Relaxed surfaces of HfScTi4Zn12O7N11 (Pc)

Miller indices refer to the conventional cell with roughly a = 9.8 Å, b = 17.1 Å, c = 5.2 Å, beta = 90.1°. A slab's termination, or an adsorbate's site, needn't be the most stable one. Unless it was free, the lattice is the bulk crystal's, which may come from another functional.

A (010) slab with C added as an adsorbate (1 C, 2 Hf, 22 N, 14 O, 2 Sc, 8 Ti and 24 Zn atoms), relaxed in RPBE with the first 54 atoms held:
73
Lattice="5.3457 0 0 -0.0211 10.0482 0 0 0 30.713" pbc="T T F"
Hf 2.721 0.033 6.304
O 4.792 3.322 6.429
O 4.798 6.678 6.41
O 4.633 0.018 6.476
Zn 2.934 3.35 6.843
Zn 2.929 6.694 6.762
N 2.106 8.447 7.24
Zn 0.05 5.013 7.329
O 2.098 5.024 7.34
N 2.11 1.594 7.42
Zn 0.054 1.77 7.484
Zn 0.073 8.237 7.459
Ti 2.669 1.679 9.39
N 4.616 1.768 9.395
N 4.79 4.996 9.372
N 4.773 8.266 9.389
Sc 2.66 8.394 9.366
Zn 2.714 5.015 9.459
N 1.942 3.267 10.235
N 2.103 0.13 10.271
Ti 5.333 3.366 10.283
Ti 0.021 6.657 10.296
N 1.936 6.681 10.288
Zn 0.01 10.047 10.288
N 4.775 3.436 12.142
Zn 2.726 0.026 12.226
O 4.771 0.005 12.235
Zn 2.682 3.369 12.221
N 4.778 6.619 12.174
Zn 2.684 6.674 12.219
Zn 0.046 1.71 13.118
Ti 5.331 5.028 13.141
Zn 0.036 8.35 13.132
O 2.091 1.687 13.18
O 2.088 8.39 13.154
N 1.932 5.014 13.265
N 4.605 5.014 14.948
O 4.763 1.687 15.033
Zn 2.719 1.71 15.095
Ti 2.658 5.028 15.072
Zn 2.709 8.35 15.081
O 4.761 8.39 15.059
Zn 0.053 0.026 15.987
O 2.098 0.005 15.978
Zn 0.009 3.369 15.992
N 2.105 6.619 16.04
Zn 0.011 6.674 15.994
N 2.102 3.436 16.071
N 4.776 0.13 17.942
Ti 2.66 3.366 17.93
Ti 2.694 6.657 17.917
N 4.609 6.681 17.925
Zn 2.682 10.047 17.925
N 4.615 3.267 17.978
Ti 5.341 1.684 18.827
N 1.941 1.772 18.797
Zn 0.042 5.022 18.792
N 2.119 5.005 18.836
N 2.099 8.27 18.848
Sc 5.317 8.397 18.846
Zn 2.762 1.782 20.683
N 4.766 1.636 20.766
Zn 2.478 8.165 20.804
Zn 2.717 4.965 20.86
O 4.768 4.98 20.886
N 4.853 8.583 21.001
Zn 0.258 3.32 21.383
O 2.061 0.012 21.639
O 2.114 3.284 21.805
O 2.087 6.572 21.813
Hf 0.204 0.251 22.041
Zn 0.173 6.344 22.056
C 4.895 8.213 22.266

A (010) slab with C added as an adsorbate (1 C, 2 Hf, 22 N, 14 O, 2 Sc, 8 Ti and 24 Zn atoms), relaxed in RPBE with the first 54 atoms held:
73
Lattice="5.3457 0 0 -0.0211 10.0482 0 0 0 30.713" pbc="T T F"
Hf 2.721 0.033 6.304
O 4.792 3.322 6.429
O 4.798 6.678 6.41
O 4.633 0.018 6.476
Zn 2.934 3.35 6.843
Zn 2.929 6.694 6.762
N 2.106 8.447 7.24
Zn 0.05 5.013 7.329
O 2.098 5.024 7.34
N 2.11 1.594 7.42
Zn 0.054 1.77 7.484
Zn 0.073 8.237 7.459
Ti 2.669 1.679 9.39
N 4.616 1.768 9.395
N 4.79 4.996 9.372
N 4.773 8.266 9.389
Sc 2.66 8.394 9.366
Zn 2.714 5.015 9.459
N 1.942 3.267 10.235
N 2.103 0.13 10.271
Ti 5.333 3.366 10.283
Ti 0.021 6.657 10.296
N 1.936 6.681 10.288
Zn 0.01 10.047 10.288
N 4.775 3.436 12.142
Zn 2.726 0.026 12.226
O 4.771 0.005 12.235
Zn 2.682 3.369 12.221
N 4.778 6.619 12.174
Zn 2.684 6.674 12.219
Zn 0.046 1.71 13.118
Ti 5.331 5.028 13.141
Zn 0.036 8.35 13.132
O 2.091 1.687 13.18
O 2.088 8.39 13.154
N 1.932 5.014 13.265
N 4.605 5.014 14.948
O 4.763 1.687 15.033
Zn 2.719 1.71 15.095
Ti 2.658 5.028 15.072
Zn 2.709 8.35 15.081
O 4.761 8.39 15.059
Zn 0.053 0.026 15.987
O 2.098 0.005 15.978
Zn 0.009 3.369 15.992
N 2.105 6.619 16.04
Zn 0.011 6.674 15.994
N 2.102 3.436 16.071
N 4.776 0.13 17.942
Ti 2.66 3.366 17.93
Ti 2.694 6.657 17.917
N 4.609 6.681 17.925
Zn 2.682 10.047 17.925
N 4.615 3.267 17.978
Ti -0.002 1.676 18.804
Zn 0.039 5.015 18.79
N 2.118 4.988 18.831
N 2.09 8.265 18.798
N 1.947 1.766 18.857
Sc 5.327 8.386 18.864
Zn 2.75 8.219 20.721
N 4.885 1.391 20.829
Zn 2.397 1.831 20.839
O 4.749 5.099 20.845
Zn 2.701 5.065 20.853
N 4.729 8.377 20.94
Zn 0.245 6.726 21.487
O 2.02 10.036 21.678
O 2.046 3.454 21.81
O 2.109 6.699 21.839
Zn 0.13 3.704 21.949
C 4.806 1.858 22.062
Hf 0.145 9.832 22.072

A (010) slab with C added as an adsorbate (1 C, 2 Hf, 22 N, 14 O, 2 Sc, 8 Ti and 24 Zn atoms, net moment 2 μB), relaxed in RPBE with the first 54 atoms held:
73
Lattice="5.3457 0 0 -0.0211 10.0482 0 0 0 30.713" pbc="T T F"
Hf 2.721 0.033 6.304
O 4.792 3.322 6.429
O 4.798 6.678 6.41
O 4.633 0.018 6.476
Zn 2.934 3.35 6.843
Zn 2.929 6.694 6.762
N 2.106 8.447 7.24
Zn 0.05 5.013 7.329
O 2.098 5.024 7.34
N 2.11 1.594 7.42
Zn 0.054 1.77 7.484
Zn 0.073 8.237 7.459
Ti 2.669 1.679 9.39
N 4.616 1.768 9.395
N 4.79 4.996 9.372
N 4.773 8.266 9.389
Sc 2.66 8.394 9.366
Zn 2.714 5.015 9.459
N 1.942 3.267 10.235
N 2.103 0.13 10.271
Ti 5.333 3.366 10.283
Ti 0.021 6.657 10.296
N 1.936 6.681 10.288
Zn 0.01 10.047 10.288
N 4.775 3.436 12.142
Zn 2.726 0.026 12.226
O 4.771 0.005 12.235
Zn 2.682 3.369 12.221
N 4.778 6.619 12.174
Zn 2.684 6.674 12.219
Zn 0.046 1.71 13.118
Ti 5.331 5.028 13.141
Zn 0.036 8.35 13.132
O 2.091 1.687 13.18
O 2.088 8.39 13.154
N 1.932 5.014 13.265
N 4.605 5.014 14.948
O 4.763 1.687 15.033
Zn 2.719 1.71 15.095
Ti 2.658 5.028 15.072
Zn 2.709 8.35 15.081
O 4.761 8.39 15.059
Zn 0.053 0.026 15.987
O 2.098 0.005 15.978
Zn 0.009 3.369 15.992
N 2.105 6.619 16.04
Zn 0.011 6.674 15.994
N 2.102 3.436 16.071
N 4.776 0.13 17.942
Ti 2.66 3.366 17.93
Ti 2.694 6.657 17.917
N 4.609 6.681 17.925
Zn 2.682 10.047 17.925
N 4.615 3.267 17.978
Ti 5.337 1.672 18.836
N 1.946 1.765 18.833
Zn 0.027 5.014 18.769
N 2.11 4.998 18.832
N 2.098 8.27 18.834
Sc -0.017 8.402 18.866
Zn 2.735 1.9 20.699
Zn 2.754 8.093 20.721
N 4.766 1.59 20.778
Zn 2.687 5.009 20.865
O 4.735 5.015 20.878
N 4.761 8.425 20.955
Zn 0.199 3.334 21.411
Zn 0.195 6.687 21.496
O 2.062 3.356 21.784
O 2.068 6.639 21.812
Hf 4.63 0.022 22.06
C 2.472 0.063 22.499
O 1.275 0.071 22.924

A (010) slab (2 Hf, 22 N, 14 O, 2 Sc, 8 Ti and 24 Zn atoms), relaxed in RPBE with the first 54 atoms held:
72
Lattice="5.3457 0 0 -0.0211 10.0482 0 0 0 30.713" pbc="T T F"
Hf 2.721 0.033 6.304
O 4.792 3.322 6.429
O 4.798 6.678 6.41
O 4.633 0.018 6.476
Zn 2.934 3.35 6.843
Zn 2.929 6.694 6.762
N 2.106 8.447 7.24
Zn 0.05 5.013 7.329
O 2.098 5.024 7.34
N 2.11 1.594 7.42
Zn 0.054 1.77 7.484
Zn 0.073 8.237 7.459
Ti 2.669 1.679 9.39
N 4.616 1.768 9.395
N 4.79 4.996 9.372
N 4.773 8.266 9.389
Sc 2.66 8.394 9.366
Zn 2.714 5.015 9.459
N 1.942 3.267 10.235
N 2.103 0.13 10.271
Ti 5.333 3.366 10.283
Ti 0.021 6.657 10.296
N 1.936 6.681 10.288
Zn 0.01 10.047 10.288
N 4.775 3.436 12.142
Zn 2.726 0.026 12.226
O 4.771 0.005 12.235
Zn 2.682 3.369 12.221
N 4.778 6.619 12.174
Zn 2.684 6.674 12.219
Zn 0.046 1.71 13.118
Ti 5.331 5.028 13.141
Zn 0.036 8.35 13.132
O 2.091 1.687 13.18
O 2.088 8.39 13.154
N 1.932 5.014 13.265
N 4.605 5.014 14.948
O 4.763 1.687 15.033
Zn 2.719 1.71 15.095
Ti 2.658 5.028 15.072
Zn 2.709 8.35 15.081
O 4.761 8.39 15.059
Zn 0.053 0.026 15.987
O 2.098 0.005 15.978
Zn 0.009 3.369 15.992
N 2.105 6.619 16.04
Zn 0.011 6.674 15.994
N 2.102 3.436 16.071
N 4.776 0.13 17.942
Ti 2.66 3.366 17.93
Ti 2.694 6.657 17.917
N 4.609 6.681 17.925
Zn 2.682 10.047 17.925
N 4.615 3.267 17.978
Ti -0.004 1.678 18.823
N 1.944 1.769 18.819
Zn 0.039 5.015 18.758
N 2.116 4.997 18.842
N 2.101 8.266 18.825
Sc -0.014 8.395 18.848
Zn 2.728 1.768 20.733
N 4.784 1.59 20.792
Zn 2.745 8.234 20.759
Zn 2.718 5.01 20.885
O 4.767 5.02 20.873
N 4.78 8.445 20.974
Zn 0.259 3.346 21.37
Zn 0.251 6.69 21.453
O 1.966 0.014 21.741
O 2.117 3.319 21.788
O 2.121 6.675 21.808
Hf 0.052 0.03 21.908
